Relaxed structures: WNi2

One point defect at a time was put into WNi2: Ni vacancy; W vacancy. The perfect cell has 27 atoms. Its lattice was held, and the atoms relaxed.

WNi2 (Immm), relaxed in r2SCAN+rVV10:
{"group": "Immm", "cell": {"a": 2.625, "b": 3.595, "c": 7.631}, "sites": [["Ni", "4i", 0, 0, 0.3307], ["W", "2a", 0, 0, 0]]}

A neutral Ni vacancy in WNi2 (Immm), 27-atom cell, relaxed in r2SCAN:
{"group": "Imm2", "cell": {"a": 7.898, "b": 10.818, "c": 7.652}, "sites": [["Ni", "2b", 0, 0.5, 0.3437], ["Ni", "4c", 0.1636, 0, 0.8342], ["Ni", "4c", 0.1654, 0, 0.4946], ["Ni", "4d", 0, 0.1691, 0.9976], ["Ni", "4d", 0, 0.1698, 0.3343], ["Ni", "8e", 0.1674, 0.3348, 0.4982], ["Ni", "8e", 0.1685, 0.333, 0.8364], ["W", "2b", 0, 0.5, 0.6786], ["W", "4c", 0.1661, 0, 0.1659], ["W", "4d", 0, 0.169, 0.6661], ["W", "8e", 0.1659, 0.3383, 0.164]]}

A neutral Ni vacancy in WNi2 (Immm), 27-atom cell, relaxed in PBEsol:
{"group": "Imm2", "cell": {"a": 7.875, "b": 10.788, "c": 7.633}, "sites": [["Ni", "2b", 0, 0.5, 0.3446], ["Ni", "4c", 0.1636, 0, 0.834], ["Ni", "4c", 0.1653, 0, 0.4945], ["Ni", "4d", 0, 0.1691, 0.9978], ["Ni", "4d", 0, 0.1697, 0.334], ["Ni", "8e", 0.1673, 0.3347, 0.4986], ["Ni", "8e", 0.1688, 0.3326, 0.8359], ["W", "2b", 0, 0.5, 0.6794], ["W", "4c", 0.1661, 0, 0.1658], ["W", "4d", 0, 0.1688, 0.6659], ["W", "8e", 0.1656, 0.3385, 0.1641]]}

A neutral Ni vacancy in WNi2 (Immm), 27-atom cell, relaxed in r2SCAN+rVV10:
{"group": "Imm2", "cell": {"a": 7.875, "b": 10.786, "c": 7.631}, "sites": [["Ni", "2b", 0, 0.5, 0.011], ["Ni", "4c", 0.1635, 0, 0.501], ["Ni", "4c", 0.1653, 0, 0.161], ["Ni", "4d", 0, 0.1691, 0.6641], ["Ni", "4d", 0, 0.1699, 0.0009], ["Ni", "8e", 0.1675, 0.3348, 0.1648], ["Ni", "8e", 0.1686, 0.3329, 0.5031], ["W", "2b", 0, 0.5, 0.3461], ["W", "4c", 0.1661, 0, 0.8324], ["W", "4d", 0, 0.169, 0.3327], ["W", "8e", 0.1658, 0.3386, 0.8305]]}

A neutral W vacancy in WNi2 (Immm), 27-atom cell, relaxed in r2SCAN:
{"group": "Immm", "cell": {"a": 7.652, "b": 7.898, "c": 10.818}, "sites": [["Ni", "4e", 0.1692, 0.5, 0.5], ["Ni", "8m", 0.1665, 0.5, 0.1579], ["Ni", "8n", 0.1696, 0.1745, 0.5], ["Ni", "16o", 0.1678, 0.1637, 0.168], ["W", "4g", 0, 0.3087, 0], ["W", "4i", 0, 0, 0.336], ["W", "8l", 0, 0.3352, 0.3322]]}

A neutral W vacancy in WNi2 (Immm), 27-atom cell, relaxed in PBEsol:
{"group": "Immm", "cell": {"a": 7.633, "b": 7.875, "c": 10.788}, "sites": [["Ni", "4e", 0.169, 0.5, 0.5], ["Ni", "8m", 0.1663, 0.5, 0.1585], ["Ni", "8n", 0.1693, 0.1739, 0.5], ["Ni", "16o", 0.1677, 0.1639, 0.1679], ["W", "4g", 0, 0.3093, 0], ["W", "4i", 0, 0, 0.3357], ["W", "8l", 0, 0.335, 0.3323]]}

A neutral W vacancy in WNi2 (Immm), 27-atom cell, relaxed in r2SCAN+rVV10:
{"group": "Immm", "cell": {"a": 7.631, "b": 7.875, "c": 10.786}, "sites": [["Ni", "4e", 0.1698, 0.5, 0.5], ["Ni", "8m", 0.1665, 0.5, 0.1577], ["Ni", "8n", 0.1697, 0.1746, 0.5], ["Ni", "16o", 0.1679, 0.1632, 0.168], ["W", "4g", 0, 0.3081, 0], ["W", "4i", 0, 0, 0.3363], ["W", "8l", 0, 0.3352, 0.3321]]}
